Relaxed structures from a DFT study of an O vacancy holding one H in amorphous InGaZnO4

They can include metastable forms and reference structures, such as a clean host or a free molecule. Learned potentials proposed many of the starting structures, and made any amorphous part.

A periodic cell (Ga24HIn24O95Zn24, charge +1), relaxed in HSE06:
168
Lattice="12.9342 0 0 0 12.9342 0 0 0 12.9342" pbc="T T T"
O 1.057 1.432 0.102
O 11.57 8.312 0.098
O 0.442 11.18 0.124
O 2.137 4.483 0.273
In 7.809 8.719 0.274
In 10.215 11.82 0.282
O 5.375 11.248 0.462
In 10.203 3.73 0.638
O 12.337 3.642 0.721
Zn 3.921 3.786 0.901
O 8.584 5.013 1.028
O 0.975 6.949 0.984
O 2.746 9.536 1.111
O 8.607 2.297 1.199
Zn 7.142 3.56 1.187
Zn 7.116 11.425 1.295
O 11.025 0.339 1.476
O 4.657 7.478 1.62
Ga 1.601 10.926 1.562
Zn 2.184 1.294 1.667
Zn 12.184 1.953 1.748
O 9.148 7.893 1.721
Ga 10.782 8.761 1.76
In 4.7 9.796 1.779
O 2.752 12.365 1.82
In 2.578 7.625 2.01
O 6.747 9.472 1.984
O 10.48 10.524 2.116
Ga 8.729 6.209 2.337
O 5.626 3.949 2.371
Zn 12.782 6.321 2.355
O 8.024 12.553 2.413
O 3.087 2.784 2.578
In 9.369 1.233 2.792
O 10.708 2.941 2.79
O 0.483 0.941 2.859
Zn 12.009 12.243 2.876
In 5.21 5.889 3.029
O 11.788 7.869 3.039
O 0.436 10.842 2.978
O 5.252 0.48 3.129
Zn 4.941 2.4 3.342
O 3.057 5.896 3.252
O 7.181 6.538 3.326
Ga 3.738 12.401 3.366
O 0.062 4.874 3.478
Zn 7.314 8.606 3.591
In 1.956 4.097 3.704
O 4.177 10.629 3.679
O 9.717 5.767 3.82
O 2.254 8.657 3.751
Ga 6.888 12.855 3.915
O 10.467 12.837 4.136
O 7.801 1.471 4.319
In 0.32 9.236 4.307
In 9.606 10.896 4.309
In 11.235 4.183 4.365
Ga 0.996 1.011 4.588
O 8.991 8.815 4.631
O 7.45 11.173 4.563
O 2.782 0.34 4.714
In 10.655 7.503 4.894
Zn 7.917 5.562 5.007
O 1.088 2.755 5.069
Zn 2.297 6.735 5.055
Ga 3.273 9.614 5.082
O 11.446 9.754 5.138
O 5.389 5.929 5.215
O 6.168 8.807 5.199
O 5.068 2.763 5.324
O 0.446 7.312 5.281
O 12.812 0.108 5.713
O 2.734 4.772 5.726
O 5.889 12.797 5.807
O 10.996 2.8 5.925
Ga 6.169 10.8 5.87
Ga 4.545 4.46 5.961
O 11.07 5.651 5.961
O 3.451 7.961 5.969
O 1.615 10.105 6.001
O 8.045 3.976 6.096
In 10.773 0.631 6.177
In 7.126 2.062 6.158
Ga 5.191 7.588 6.175
In 4.137 0.918 6.253
Zn 7.936 8.575 6.319
O 4.384 10.492 6.348
O 9.975 11.497 6.434
O 8.025 6.675 6.596
Zn 0.987 11.902 6.673
In 1.46 3.41 6.973
Ga 9.634 3.513 6.966
In 12.65 6.472 7.008
Ga 11.098 9.972 6.995
O 10.781 8.061 7.055
O 8.99 1.693 7.161
O 7.258 10.118 7.3
O 2.736 12.553 7.456
O 3.287 2.422 7.581
O 5.287 4.594 7.647
Ga 1.249 9.383 7.727
Zn 9.693 6.561 7.835
O 5.861 1.662 7.91
O 12.723 10.652 7.873
Zn 8.652 11.371 7.852
O 0.585 4.903 8.011
O 5.625 7.69 7.981
Ga 3.691 11.06 7.965
O 0.671 1.833 8.098
O 0.732 7.763 8.225
In 6.846 5.975 8.257
O 9.873 4.674 8.406
Ga 4.803 3.055 8.507
O 10.997 0.48 8.55
O 10.203 10.334 8.722
Zn 2.224 0.981 8.769
O 2.629 9.852 8.832
O 5.215 11.365 8.854
Zn 6.097 0.111 9.023
Zn 9.166 1.243 9.079
O 8.363 7.32 9.146
In 6.095 9.419 9.105
O 7.996 12.628 9.127
Ga 12.31 1.578 9.339
In 11.617 11.608 9.592
Zn 0.393 4.459 9.87
O 11.809 3.184 10.012
Zn 0.179 7.554 10.028
In 9.499 8.856 9.986
O 6.908 5.196 10.127
O 8.894 2.689 10.243
Ga 10.144 4.003 10.172
O 11.199 7.646 10.16
O 0.024 0.071 10.309
O 4.535 3.204 10.263
O 7.717 9.905 10.26
O 2.904 0.748 10.486
O 1.499 3.201 10.899
O 4.869 9.575 10.873
Zn 7.75 6.606 11.027
O 0.783 9.109 11.016
In 2.818 9.247 11.012
O 0.514 5.979 11.088
In 7.883 11.768 11.079
Ga 3.14 2.427 11.169
O 5.921 12.7 11.156
Zn 5.94 4.126 11.337
O 11.107 10.726 11.479
O 10.366 5.174 11.645
O 2.933 11.249 11.683
Ga 4.758 11.297 11.651
O 9.274 0.111 11.795
Ga 10.781 6.954 11.8
O 9.105 7.78 11.83
In 1.468 12.722 11.784
O 3.164 7.283 12.008
Zn 8.64 1.931 12.091
H 10.363 2.553 12.218
O 6.454 7.529 12.231
Ga 12.514 9.748 12.209
Zn 5.518 1.286 12.285
O 6.77 2.682 12.341
Ga 1.729 6.105 12.425
Ga 0.832 3.254 12.629
Ga 4.856 6.851 12.714
O 3.868 2.062 12.832
O 5.014 5.058 12.807
O 8.383 10.7 12.891
